Relaxed structures: Y(0001) on LiF(001) (rock salt structure)

The metal film is strained to fit the substrate, and the learned potential PET-MAD placed it. DFT then relaxed the substrate's upper half and the film's two nearest planes, with the rest of the film rigid.

The interface (60 F, 60 Li and 32 Y atoms), relaxed in r2SCAN+rVV10:
152
Lattice="2.8095 5.619 0 -14.0475 5.619 0 0 0 30.6605" pbc="T T F"
F -1.405 1.407 5.5
F -9.834 4.216 5.5
F -7.024 4.216 5.5
F -4.215 4.216 5.5
F -1.405 4.216 5.5
F 1.404 4.216 5.5
F -12.643 7.026 5.5
F -9.834 7.026 5.5
F -7.024 7.026 5.5
F -4.215 7.026 5.5
F -1.405 7.026 5.5
F -9.834 9.835 5.5
Li 0 0.003 5.559
Li -5.619 2.812 5.559
Li -2.809 2.812 5.559
Li 0 2.812 5.559
Li -11.238 5.622 5.559
Li -8.428 5.622 5.559
Li -5.619 5.622 5.559
Li -2.809 5.622 5.559
Li 0 5.622 5.559
Li -11.238 8.431 5.559
Li -8.428 8.431 5.559
Li -5.619 8.431 5.559
F 0 0.002 7.512
Li -1.404 1.407 7.5
F -5.619 2.812 7.512
F -2.809 2.811 7.512
F 0 2.811 7.512
Li -9.833 4.216 7.5
Li -7.023 4.216 7.5
Li -4.214 4.216 7.5
Li -1.404 4.216 7.5
Li 1.405 4.216 7.5
F -11.238 5.621 7.512
F -8.428 5.621 7.512
F -5.619 5.621 7.512
F -2.809 5.621 7.512
F 0 5.621 7.512
Li -12.642 7.026 7.5
Li -9.833 7.026 7.5
Li -7.023 7.026 7.5
Li -4.214 7.026 7.5
Li -1.404 7.026 7.5
F -11.238 8.431 7.512
F -8.428 8.43 7.512
F -5.619 8.43 7.512
Li -9.833 9.835 7.5
Li 0 0 9.497
F -1.405 1.405 9.497
Li -5.619 2.809 9.497
Li -2.809 2.809 9.497
Li 0 2.809 9.497
F -9.833 4.214 9.497
F -7.024 4.214 9.497
F -4.214 4.214 9.497
F -1.405 4.214 9.497
F 1.405 4.214 9.497
Li -11.238 5.619 9.497
Li -8.428 5.619 9.497
Li -5.619 5.619 9.497
Li -2.809 5.619 9.497
Li 0 5.619 9.497
F -12.643 7.024 9.497
F -9.833 7.024 9.497
F -7.024 7.024 9.497
F -4.214 7.024 9.497
F -1.405 7.024 9.497
Li -11.238 8.428 9.497
Li -8.428 8.428 9.497
Li -5.619 8.428 9.497
F -9.833 9.833 9.497
Li -4.228 4.2 11.415
F -8.436 5.627 11.418
Li -12.642 7.043 11.438
Li -7.022 7.025 11.428
Li -1.407 7.005 11.439
F -5.612 8.423 11.422
F -8.457 8.474 11.446
Li -9.822 9.851 11.413
F -5.57 2.789 11.531
F 0.022 2.791 11.517
Li -9.826 4.222 11.454
Li -7.032 4.21 11.463
Li -1.403 4.199 11.536
Li 1.406 4.23 11.537
F -11.287 5.643 11.522
F -5.59 5.577 11.456
F -2.821 5.605 11.524
F -0.023 5.639 11.516
Li -9.825 7.028 11.475
Li -4.224 7.022 11.483
F -11.227 8.445 11.517
Li -1.401 1.402 11.554
F -2.878 2.804 11.574
F -13.981 5.626 11.566
F -7.027 7.031 13.307
F -9.814 4.215 13.358
F -7.058 4.223 13.362
F -1.468 4.215 13.441
F 1.468 4.21 13.432
Li -8.411 5.609 13.379
Li -5.72 5.696 13.422
F -9.793 7.043 13.374
F -4.253 7.011 13.389
Li -8.336 8.363 13.399
Li -5.649 8.454 13.388
F -1.4 1.401 13.456
Li -11.089 5.628 13.543
Li -2.894 5.585 13.529
Li -11.145 8.465 13.518
Li -5.784 2.812 13.561
Li -0.018 2.877 13.622
Li 0.03 5.545 13.625
Li -0.04 0.03 13.674
Li -2.754 2.762 13.661
F -4.415 4.285 14
F -1.502 6.965 14.006
F -12.53 7.076 13.989
F -9.656 9.781 13.966
Y -4.912 4.523 16.398
Y -1.715 6.73 16.426
Y -12.292 7.285 16.408
Y -9.092 9.538 16.39
Y -8.588 5.962 16.897
Y -5.413 7.975 16.913
Y -1.483 3.154 17.025
Y 1.528 5.129 17.043
Y -6.139 2.745 19.418
Y -3.063 4.889 19.427
Y -10.133 7.659 19.368
Y -9.797 4.075 19.461
Y -13.191 5.533 19.475
Y -2.759 1.288 19.558
Y -6.564 6.164 19.552
Y 0.466 3.339 19.657
Y -1.617 3.195 22.335
Y -5.129 4.6 22.335
Y 1.544 5.302 22.335
Y -8.641 6.004 22.335
Y -1.968 6.707 22.335
Y -12.152 7.409 22.335
Y -5.48 8.112 22.335
Y -8.992 9.516 22.335
Y -2.553 1.322 25.177
Y -6.065 2.727 25.177
Y 0.607 3.429 25.177
Y -9.577 4.131 25.177
Y -2.905 4.834 25.177
Y -13.089 5.536 25.177
Y -6.416 6.239 25.177
Y -9.928 7.643 25.177

The strained film alone (32 Y atoms), relaxed in r2SCAN+rVV10:
32
Lattice="2.8095 5.619 0 -14.0475 5.619 0 0 0 30.6605" pbc="T T F"
Y -1.614 3.202 16.737
Y -5.134 4.59 16.658
Y -1.988 6.719 16.689
Y -12.137 7.4 16.725
Y -8.987 9.514 16.695
Y 1.546 5.295 16.753
Y -8.63 5.982 16.763
Y -5.48 8.085 16.762
Y -2.709 1.315 19.479
Y -6.216 2.73 19.478
Y 0.459 3.414 19.476
Y -9.731 4.123 19.49
Y -3.058 4.838 19.455
Y -13.234 5.519 19.483
Y -6.572 6.229 19.5
Y -10.063 7.635 19.475
Y -1.617 3.195 22.335
Y -5.129 4.6 22.335
Y 1.544 5.302 22.335
Y -8.641 6.004 22.335
Y -1.968 6.707 22.335
Y -12.152 7.409 22.335
Y -5.48 8.112 22.335
Y -8.992 9.516 22.335
Y -2.553 1.322 25.177
Y -6.065 2.727 25.177
Y 0.607 3.429 25.177
Y -9.577 4.131 25.177
Y -2.905 4.834 25.177
Y -13.089 5.536 25.177
Y -6.416 6.239 25.177
Y -9.928 7.643 25.177

The substrate's slab alone (60 F and 60 Li atoms), relaxed in r2SCAN+rVV10:
120
Lattice="2.8095 5.619 0 -14.0475 5.619 0 0 0 30.6605" pbc="T T F"
F -1.405 1.407 5.5
F -9.834 4.216 5.5
F -7.024 4.216 5.5
F -4.215 4.216 5.5
F -1.405 4.216 5.5
F 1.404 4.216 5.5
F -12.643 7.026 5.5
F -9.834 7.026 5.5
F -7.024 7.026 5.5
F -4.215 7.026 5.5
F -1.405 7.026 5.5
F -9.834 9.835 5.5
Li 0 0.003 5.559
Li -5.619 2.812 5.559
Li -2.809 2.812 5.559
Li 0 2.812 5.559
Li -11.238 5.622 5.559
Li -8.428 5.622 5.559
Li -5.619 5.622 5.559
Li -2.809 5.622 5.559
Li 0 5.622 5.559
Li -11.238 8.431 5.559
Li -8.428 8.431 5.559
Li -5.619 8.431 5.559
F 0 0.002 7.512
Li -1.404 1.407 7.5
F -5.619 2.812 7.512
F -2.809 2.811 7.512
F 0 2.811 7.512
Li -9.833 4.216 7.5
Li -7.023 4.216 7.5
Li -4.214 4.216 7.5
Li -1.404 4.216 7.5
Li 1.405 4.216 7.5
F -11.238 5.621 7.512
F -8.428 5.621 7.512
F -5.619 5.621 7.512
F -2.809 5.621 7.512
F 0 5.621 7.512
Li -12.642 7.026 7.5
Li -9.833 7.026 7.5
Li -7.023 7.026 7.5
Li -4.214 7.026 7.5
Li -1.404 7.026 7.5
F -11.238 8.431 7.512
F -8.428 8.43 7.512
F -5.619 8.43 7.512
Li -9.833 9.835 7.5
Li 0 0 9.497
F -1.405 1.405 9.497
Li -5.619 2.809 9.497
Li -2.809 2.809 9.497
Li 0 2.809 9.497
F -9.833 4.214 9.497
F -7.024 4.214 9.497
F -4.214 4.214 9.497
F -1.405 4.214 9.497
F 1.405 4.214 9.497
Li -11.238 5.619 9.497
Li -8.428 5.619 9.497
Li -5.619 5.619 9.497
Li -2.809 5.619 9.497
Li 0 5.619 9.497
F -12.643 7.024 9.497
F -9.833 7.024 9.497
F -7.024 7.024 9.497
F -4.214 7.024 9.497
F -1.405 7.024 9.497
Li -11.238 8.428 9.497
Li -8.428 8.428 9.497
Li -5.619 8.428 9.497
F -9.833 9.833 9.497
Li -1.407 1.402 11.489
F -5.622 2.807 11.477
F -2.812 2.807 11.477
F -0.003 2.807 11.477
Li -9.836 4.211 11.489
Li -7.027 4.211 11.489
Li -4.217 4.211 11.489
Li -1.407 4.211 11.489
Li 1.402 4.211 11.489
F -11.241 5.616 11.477
F -8.431 5.616 11.477
F -5.622 5.616 11.477
F -2.812 5.616 11.477
F -0.003 5.616 11.477
F 2.807 5.616 11.477
Li -12.646 7.021 11.489
Li -9.836 7.021 11.489
Li -7.026 7.021 11.489
Li -4.217 7.021 11.489
Li -1.407 7.021 11.489
F -11.241 8.426 11.477
F -8.431 8.426 11.477
F -5.622 8.426 11.477
Li -9.836 9.83 11.489
Li -5.623 2.808 13.426
Li -2.814 2.808 13.426
Li -0.004 2.808 13.426
Li -11.242 5.617 13.426
Li -8.433 5.617 13.426
Li -5.623 5.617 13.426
Li -2.814 5.617 13.426
Li -0.004 5.617 13.426
Li 2.805 5.617 13.426
Li -11.242 8.427 13.426
Li -8.433 8.427 13.426
Li -5.623 8.427 13.426
F -1.407 1.398 13.485
F -9.835 4.208 13.485
F -7.026 4.208 13.485
F -4.216 4.208 13.485
F -1.407 4.208 13.485
F 1.403 4.208 13.485
F -12.645 7.017 13.485
F -9.835 7.017 13.485
F -7.026 7.017 13.485
F -4.216 7.017 13.485
F -1.407 7.017 13.485
F -9.835 9.827 13.485

The strained film alone (32 Y atoms), relaxed in r2SCAN+rVV10:
32
Lattice="2.8095 5.619 0 -14.0475 5.619 0 0 0 30.6605" pbc="T T F"
Y -1.349 3.209 15.818
Y -4.861 4.613 15.818
Y 1.811 5.316 15.818
Y -8.373 6.018 15.818
Y -1.7 6.72 15.818
Y -11.885 7.423 15.818
Y -5.212 8.125 15.818
Y -8.724 9.53 15.818
Y -2.436 1.334 18.579
Y -5.948 2.739 18.579
Y 0.725 3.441 18.579
Y -9.46 4.144 18.579
Y -2.787 4.846 18.579
Y -12.972 5.548 18.579
Y -6.299 6.251 18.579
Y -9.811 7.656 18.579
Y -1.354 3.214 21.431
Y -4.866 4.619 21.431
Y 1.807 5.321 21.431
Y -8.378 6.023 21.431
Y -1.705 6.726 21.431
Y -11.89 7.428 21.431
Y -5.217 8.131 21.431
Y -8.729 9.535 21.431
Y -2.291 1.341 24.273
Y -5.802 2.746 24.273
Y 0.87 3.448 24.273
Y -9.314 4.151 24.273
Y -2.642 4.853 24.273
Y -12.826 5.555 24.273
Y -6.154 6.258 24.273
Y -9.665 7.662 24.273
